Relaxed structures from a DFT study of one HF molecule in amorphous SiO2

They can include metastable forms, forms that only their symmetry keeps from distorting, and reference structures, such as a clean host or a free molecule. Many lattices were held, and may come from another functional. Learned potentials proposed many of the starting structures, and made any amorphous part.

A cell of the film with one added HF (1 F, 1 H, 72 O and 36 Si atoms), relaxed in r2SCAN+rVV10:
110
Lattice="11.881 -0.0598 -0.2969 -0.0683 11.3876 -0.4657 -0.3172 -0.477 11.2424" pbc="T T T"
O 4.044 1.265 -0.153
O 8.457 9.548 -0.187
Si 2.644 0.47 -0.082
O 5.232 3.556 -0.115
Si 10.952 4.694 -0.08
Si 7.26 6.021 -0.082
Si 0.945 2.71 0.191
O 2.067 3.867 0.579
O 8.228 7.117 0.576
O 8.63 0.714 0.87
O 9.825 4.154 0.957
Si 8.809 8.543 1.023
O 11.526 10.769 1.012
O 6.756 5.123 1.157
O 0.154 5.505 1.17
Si 5.911 3.755 1.334
O 10.404 8.398 1.288
O 2.224 0.169 1.449
O 0.395 2.054 1.579
Si 1.674 5.115 1.568
O 2.553 6.475 1.578
O 6.721 2.405 1.719
O 1.144 8.695 1.652
Si 11.623 9.325 1.765
Si 0.8 0.598 2.131
Si 7.876 1.342 2.147
O 8.22 9.096 2.412
Si 9.718 3.696 2.526
O 4.87 4.108 2.525
Si 2.163 7.776 2.498
O 9.064 2.235 2.803
O 7.266 0.118 3.043
O 3.464 8.605 2.955
O 1.681 4.598 3.085
O 8.742 4.816 3.158
O 11.122 3.666 3.328
Si 7.242 10.028 3.293
O 5.88 9.142 3.403
O 11.662 9.664 3.378
O 0.887 0.695 3.729
O 4.768 6.527 3.691
Si 5.006 4.932 3.919
O 1.379 7.382 3.858
Si 4.707 8.151 3.9
Si 0.628 4.221 4.247
Si 0.379 11.034 4.422
O 6.488 4.881 4.544
Si 8.083 4.843 4.621
O 7.792 10.181 4.798
O 3.988 4.162 4.921
F 5.825 1.484 5.104
O 1.469 3.129 5.085
O 0.367 5.48 5.238
O 1.75 10.871 5.303
O 8.471 3.508 5.412
O 8.752 6.091 5.404
Si 1.16 6.881 5.369
H 4.964 1.481 5.508
O 4.507 8.353 5.51
O 11.223 0.206 5.601
Si 2.928 3.302 5.772
O 3.396 1.732 6.054
O 2.602 6.643 6.081
Si 7.878 10.978 6.188
O 0.297 7.922 6.257
O 8.452 1.083 6.364
Si 8.925 2.581 6.622
O 10.557 2.571 6.636
Si 3.748 7.588 6.731
Si 2.378 0.645 6.768
Si 11.422 1.234 6.863
Si 9.271 6.163 6.928
O 2.76 4.068 7.162
O 9.832 7.642 7.199
O 8.951 10.252 7.162
O 1.134 1.537 7.314
O 10.519 5.162 7.308
O 6.505 -0.347 7.398
Si 11.413 7.986 7.386
O 2.933 8.651 7.64
O 4.793 6.8 7.691
O 8.018 5.786 7.87
O 11.423 9.499 7.929
O 3.111 -0.081 7.986
O 8.226 3.129 7.989
Si 10.204 10.559 8.14
O 10.875 0.612 8.239
O 5.842 4.461 8.343
Si 3.282 9.99 8.435
Si 7.465 4.428 8.564
Si 11.501 5.38 8.603
Si 2.506 4.119 8.741
O 0.153 6.98 8.754
O 4.85 10.052 8.798
Si 6.006 -0.179 8.925
Si 4.954 5.727 8.909
O 0.931 4.471 8.999
O 5.383 1.313 9.162
O 3.06 2.706 9.329
O 3.454 5.288 9.347
O 9.739 10.597 9.679
O 2.365 10.064 9.77
O 7.235 -0.44 9.903
O 10.491 5.217 9.889
Si 4.271 1.988 10.138
O 7.74 4.538 10.156
O 5.759 6.24 10.244
O 11.247 2.88 10.454
Si 8.328 10.556 10.462
O 1.208 1.019 10.553

A cell of the film with one added HF (1 F, 1 H, 72 O and 36 Si atoms), relaxed in r2SCAN+rVV10:
110
Lattice="11.881 -0.0598 -0.2969 -0.0683 11.3876 -0.4657 -0.3172 -0.477 11.2424" pbc="T T T"
O 8.555 9.5 -0.278
Si 2.649 0.466 -0.067
O 5.235 3.555 -0.126
Si 10.964 4.695 -0.085
Si 7.25 6.041 -0.072
Si 0.95 2.704 0.203
F 5.623 9.9 0.201
O 2.072 3.859 0.593
O 8.199 7.133 0.615
O 8.553 0.633 0.921
O 9.837 4.157 0.954
Si 8.812 8.561 1.005
O 11.524 10.757 1.024
O 6.743 5.131 1.156
O 0.166 5.512 1.158
Si 5.897 3.767 1.329
O 10.397 8.383 1.323
O 2.225 0.164 1.461
O 0.392 2.044 1.586
Si 1.681 5.117 1.571
O 2.563 6.476 1.584
O 6.709 2.424 1.734
O 1.141 8.686 1.656
Si 11.621 9.313 1.779
Si 0.798 0.588 2.141
Si 7.845 1.346 2.174
O 8.213 9.214 2.346
Si 9.727 3.693 2.52
O 4.845 4.122 2.508
Si 2.171 7.778 2.501
O 9.068 2.232 2.779
O 3.467 8.614 2.959
O 1.677 4.609 3.09
O 7.21 0.202 3.158
O 8.747 4.807 3.156
O 11.125 3.665 3.333
Si 7.229 10.059 3.297
O 5.894 9.141 3.423
O 11.669 9.651 3.391
O 0.89 0.684 3.739
O 4.769 6.534 3.693
Si 4.993 4.938 3.907
O 1.391 7.385 3.866
Si 4.709 8.158 3.9
Si 0.63 4.225 4.256
Si 0.388 11.021 4.432
O 6.483 4.866 4.516
Si 8.077 4.837 4.612
O 7.804 10.173 4.804
O 3.991 4.159 4.911
O 1.472 3.135 5.089
O 0.362 5.49 5.241
O 1.752 10.856 5.319
O 8.442 3.498 5.415
O 8.741 6.083 5.4
Si 1.161 6.888 5.375
O 4.506 8.353 5.513
O 11.222 0.195 5.603
Si 2.947 3.273 5.764
O 3.399 1.722 6.042
O 2.6 6.643 6.094
Si 7.878 10.966 6.197
O 0.306 7.938 6.265
O 8.384 1.096 6.374
Si 8.917 2.582 6.627
O 10.546 2.556 6.613
Si 3.752 7.583 6.731
Si 2.401 0.65 6.756
Si 11.434 1.233 6.853
Si 9.271 6.167 6.919
O 6.421 11.01 6.928
O 2.78 4.062 7.15
O 9.831 7.648 7.176
O 8.953 10.269 7.182
O 1.142 1.526 7.316
O 10.518 5.164 7.297
Si 11.407 7.997 7.387
O 4.8 6.801 7.692
O 2.951 8.649 7.652
O 8.024 5.8 7.872
O 3.133 -0.082 7.984
O 8.244 3.146 8.001
O 11.407 9.502 7.955
O 10.882 0.629 8.234
Si 10.209 10.587 8.158
O 5.855 4.463 8.348
Si 3.269 9.996 8.437
Si 7.477 4.444 8.575
Si 11.502 5.38 8.592
Si 2.509 4.114 8.723
O 0.143 6.985 8.752
Si 6.008 -0.169 8.921
Si 4.956 5.724 8.909
O 4.847 10.057 8.855
O 0.934 4.473 8.979
O 5.384 1.314 9.158
O 3.054 2.703 9.327
O 3.457 5.281 9.339
O 9.739 10.69 9.692
O 2.365 10.061 9.778
O 7.232 -0.454 9.897
O 10.494 5.209 9.878
Si 4.265 1.989 10.133
O 7.746 4.566 10.167
O 5.754 6.25 10.241
O 11.259 2.878 10.456
H 5.186 9.532 10.509
Si 8.327 10.546 10.462
O 1.213 1.012 10.565
O 3.732 0.784 11.084

A cell of the film with one added HF (1 F, 1 H, 72 O and 36 Si atoms), relaxed in r2SCAN+rVV10:
110
Lattice="11.881 -0.0598 -0.2969 -0.0683 11.3876 -0.4657 -0.3172 -0.477 11.2424" pbc="T T T"
O 8.35 9.53 -0.259
Si 2.67 0.48 -0.055
O 5.27 3.539 -0.116
Si 10.961 4.699 -0.072
Si 7.264 6.041 -0.092
Si 0.978 2.732 0.226
O 2.089 3.904 0.59
O 8.233 7.126 0.582
O 8.567 0.656 0.894
O 9.829 4.169 0.968
Si 8.801 8.576 0.966
O 11.58 10.824 1.002
O 6.76 5.138 1.141
O 10.405 8.506 1.137
O 0.16 5.536 1.153
Si 5.929 3.767 1.338
O 2.283 0.204 1.491
O 0.46 2.1 1.637
Si 1.675 5.15 1.574
O 2.561 6.504 1.583
O 1.144 8.711 1.655
Si 11.621 9.364 1.73
O 6.745 2.43 1.767
Si 0.854 0.631 2.17
Si 7.88 1.337 2.174
O 8.243 9.16 2.36
Si 9.717 3.687 2.526
O 4.889 4.125 2.527
Si 2.175 7.808 2.5
O 9.118 2.196 2.785
O 3.49 8.636 2.932
O 7.246 0.162 3.131
O 1.661 4.636 3.091
O 8.64 4.722 3.15
O 11.635 9.681 3.347
Si 7.262 10.024 3.296
O 11.094 3.728 3.364
O 5.911 9.125 3.404
F 10.393 7.05 3.497
O 4.755 6.537 3.699
O 0.913 0.698 3.769
Si 4.973 4.941 3.929
O 1.438 7.416 3.881
Si 4.708 8.164 3.899
H 9.796 6.755 4.176
Si 0.622 4.254 4.264
Si 0.368 11.017 4.43
Si 8.031 4.776 4.625
O 6.444 4.893 4.605
O 7.821 10.132 4.805
O 3.96 4.145 4.902
O 1.446 3.136 5.08
O 0.396 5.501 5.276
O 8.811 6.027 5.345
O 1.721 10.831 5.332
O 8.404 3.464 5.45
Si 1.182 6.905 5.377
O 4.505 8.374 5.508
O 11.198 0.181 5.606
Si 2.917 3.259 5.763
O 3.361 1.705 6.036
O 2.618 6.651 6.102
Si 7.872 10.929 6.198
O 0.329 7.953 6.27
O 8.393 1.052 6.361
Si 8.897 2.537 6.649
O 10.522 2.531 6.642
Si 3.761 7.602 6.737
Si 2.371 0.632 6.763
Si 11.409 1.204 6.869
Si 9.297 6.115 6.902
O 6.411 11.003 6.902
O 9.843 7.604 7.134
O 2.765 4.046 7.151
O 8.937 10.222 7.187
O 1.112 1.513 7.322
O 10.53 5.119 7.3
Si 11.416 7.975 7.38
O 4.822 6.811 7.68
O 2.949 8.648 7.667
O 8.012 5.736 7.789
O 3.09 -0.084 8
O 8.209 3.09 8.018
O 11.394 9.47 7.964
O 10.854 0.589 8.249
Si 10.189 10.541 8.168
O 5.838 4.458 8.346
Si 3.277 9.998 8.454
Si 7.459 4.412 8.557
Si 11.507 5.356 8.599
Si 2.514 4.116 8.726
O 0.136 6.96 8.747
O 4.848 10.069 8.813
Si 5.987 -0.164 8.895
Si 4.957 5.736 8.899
O 0.938 4.458 8.997
O 5.372 1.33 9.119
O 3.064 2.719 9.348
O 3.454 5.301 9.323
O 9.714 10.588 9.704
O 2.371 10.07 9.799
O 7.24 -0.372 9.858
O 10.485 5.192 9.874
Si 4.283 1.993 10.129
O 7.754 4.571 10.139
O 5.762 6.253 10.232
Si 8.278 10.55 10.443
O 11.264 2.874 10.49
O 1.228 1.03 10.594
O 3.757 0.788 11.083

A cell of the film with one added HF (1 F, 1 H, 72 O and 36 Si atoms), relaxed in r2SCAN+rVV10:
110
Lattice="11.881 -0.0598 -0.2969 -0.0683 11.3876 -0.4657 -0.3172 -0.477 11.2424" pbc="T T T"
O 8.562 9.484 -0.305
O 5.246 3.542 -0.155
Si 10.972 4.676 -0.11
Si 7.26 6.022 -0.097
Si 0.959 2.686 0.177
F 5.651 9.997 0.209
O 2.081 3.841 0.566
O 8.208 7.117 0.588
O 8.572 0.617 0.896
O 9.845 4.141 0.93
Si 8.823 8.545 0.977
O 11.538 10.739 0.997
O 6.755 5.113 1.133
O 0.175 5.494 1.132
Si 5.908 3.748 1.301
O 10.408 8.366 1.293
O 2.239 0.148 1.434
Si 1.69 5.099 1.546
O 0.405 2.025 1.562
O 2.573 6.456 1.559
O 1.153 8.667 1.633
O 6.718 2.402 1.702
Si 11.632 9.295 1.752
Si 0.812 0.569 2.115
Si 7.855 1.328 2.146
O 8.227 9.196 2.321
Si 9.735 3.678 2.496
O 4.856 4.101 2.481
Si 2.183 7.759 2.477
O 9.072 2.218 2.756
O 3.481 8.592 2.933
O 7.221 0.183 3.13
O 1.686 4.59 3.064
O 8.758 4.794 3.134
O 11.134 3.647 3.307
Si 7.241 10.041 3.27
O 5.908 9.121 3.397
O 11.679 9.632 3.365
O 0.904 0.663 3.713
O 4.786 6.513 3.669
O 1.404 7.366 3.842
Si 5.004 4.915 3.881
Si 4.723 8.137 3.875
Si 0.639 4.206 4.23
Si 0.401 11.001 4.406
O 6.492 4.834 4.491
Si 8.087 4.818 4.589
O 7.816 10.157 4.778
O 3.998 4.14 4.882
O 1.48 3.113 5.062
O 0.374 5.47 5.217
O 1.766 10.834 5.292
O 8.463 3.483 5.393
O 8.741 6.069 5.378
Si 1.173 6.868 5.351
O 4.52 8.333 5.487
O 11.237 0.176 5.577
Si 2.955 3.253 5.736
O 3.41 1.702 6.013
O 2.612 6.626 6.07
O 0.317 7.917 6.24
Si 7.891 10.949 6.171
O 8.399 1.079 6.349
O 10.563 2.536 6.591
Si 8.934 2.564 6.604
Si 2.417 0.628 6.728
Si 3.768 7.562 6.706
Si 11.45 1.212 6.828
Si 9.278 6.149 6.896
O 6.434 10.993 6.902
O 2.787 4.042 7.121
O 9.841 7.629 7.152
O 8.966 10.25 7.155
O 1.158 1.502 7.291
O 10.526 5.145 7.271
Si 11.418 7.976 7.362
O 2.975 8.628 7.633
O 4.818 6.774 7.661
O 8.033 5.781 7.851
O 11.42 9.481 7.93
O 3.152 -0.104 7.954
O 8.26 3.126 7.979
Si 10.223 10.566 8.132
O 10.898 0.607 8.209
O 5.867 4.438 8.325
Si 3.288 9.978 8.414
Si 7.49 4.423 8.553
Si 11.511 5.359 8.565
Si 2.518 4.096 8.694
O 0.152 6.963 8.726
O 4.865 10.045 8.839
Si 6.024 -0.182 8.895
Si 4.969 5.701 8.881
O 0.943 4.452 8.952
O 5.396 1.3 9.13
O 3.065 2.686 9.298
O 3.466 5.264 9.309
O 9.754 10.668 9.667
O 2.38 10.046 9.751
O 7.251 -0.46 9.869
O 10.503 5.189 9.852
Si 4.277 1.975 10.105
O 7.757 4.546 10.145
O 5.765 6.229 10.214
O 11.267 2.858 10.433
Si 8.341 10.531 10.437
O 1.223 0.995 10.539
H 5.201 9.585 10.515
Si 2.344 -0.025 11.148
O 3.743 0.771 11.056

A cell of the film with one added HF (1 F, 1 H, 72 O and 36 Si atoms), relaxed in r2SCAN+rVV10:
110
Lattice="11.881 -0.0598 -0.2969 -0.0683 11.3876 -0.4657 -0.3172 -0.477 11.2424" pbc="T T T"
O 8.362 9.568 -0.194
O 4.073 1.276 -0.11
O 5.238 3.571 -0.112
Si 10.952 4.66 -0.065
Si 7.249 6.023 -0.077
Si 2.684 0.461 -0.02
Si 0.979 2.704 0.235
O 2.083 3.883 0.603
O 8.214 7.13 0.57
O 8.607 0.689 0.935
O 9.826 4.121 0.975
Si 8.762 8.573 1.008
O 11.552 10.805 1.036
O 6.76 5.131 1.174
O 0.144 5.498 1.177
Si 5.902 3.771 1.346
O 10.359 8.47 1.273
O 2.272 0.165 1.516
O 0.46 2.071 1.644
Si 1.665 5.126 1.59
O 2.529 6.496 1.609
O 6.7 2.415 1.749
O 1.105 8.698 1.687
Si 11.594 9.358 1.783
Si 0.843 0.607 2.188
Si 7.85 1.35 2.189
O 8.163 9.121 2.398
O 4.852 4.13 2.526
Si 2.125 7.785 2.537
Si 9.721 3.69 2.553
O 9.037 2.244 2.846
O 3.428 8.611 2.999
O 7.209 0.156 3.119
O 1.671 4.617 3.108
O 8.769 4.834 3.179
O 11.127 3.642 3.35
Si 7.208 10.032 3.318
O 5.843 9.156 3.444
O 11.62 9.68 3.401
O 4.749 6.533 3.727
O 0.905 0.685 3.787
Si 4.995 4.937 3.932
O 1.341 7.391 3.897
Si 4.674 8.156 3.938
Si 0.629 4.213 4.272
O 6.493 4.878 4.524
Si 0.364 11.026 4.47
Si 8.089 4.878 4.631
O 7.782 10.164 4.816
O 4.007 4.14 4.937
O 1.483 3.131 5.102
O 0.339 5.47 5.26
O 8.732 6.14 5.41
Si 1.118 6.876 5.403
O 1.724 10.841 5.362
O 8.475 3.558 5.454
O 4.472 8.349 5.549
O 11.208 0.206 5.646
Si 2.952 3.26 5.788
O 3.387 1.703 6.07
O 2.562 6.638 6.116
Si 7.891 10.993 6.186
O 8.411 1.106 6.286
O 0.255 7.909 6.299
Si 8.911 2.584 6.634
O 10.539 2.558 6.685
Si 2.38 0.642 6.791
Si 3.71 7.575 6.762
Si 11.423 1.231 6.909
Si 9.235 6.175 6.944
O 2.783 4.049 7.175
O 8.977 10.306 7.157
O 1.131 1.536 7.344
O 10.492 5.173 7.306
O 9.794 7.647 7.255
O 6.519 -0.28 7.393
Si 11.377 7.979 7.434
O 4.755 6.789 7.725
O 2.922 8.641 7.691
O 7.987 5.728 7.851
O 3.089 -0.086 8.032
O 8.182 3.078 8.009
O 11.406 9.49 7.984
Si 10.201 10.568 8.179
O 10.898 0.616 8.299
F 7.06 8.422 8.28
O 5.81 4.435 8.366
H 6.178 8.615 8.546
Si 3.288 9.989 8.462
Si 7.436 4.394 8.575
Si 11.471 5.361 8.606
Si 2.481 4.105 8.743
O 0.12 6.966 8.794
O 4.889 10.041 8.761
Si 6.003 -0.117 8.911
Si 4.925 5.7 8.931
O 0.903 4.455 8.979
O 5.324 1.34 9.14
O 3.014 2.702 9.373
O 3.423 5.273 9.369
O 9.692 10.6 9.705
O 2.435 10.052 9.839
O 7.202 -0.313 9.941
O 10.467 5.161 9.892
Si 4.247 2.006 10.158
O 7.719 4.529 10.165
O 5.731 6.229 10.26
O 11.269 2.845 10.493
Si 8.277 10.578 10.477
O 1.234 0.993 10.616
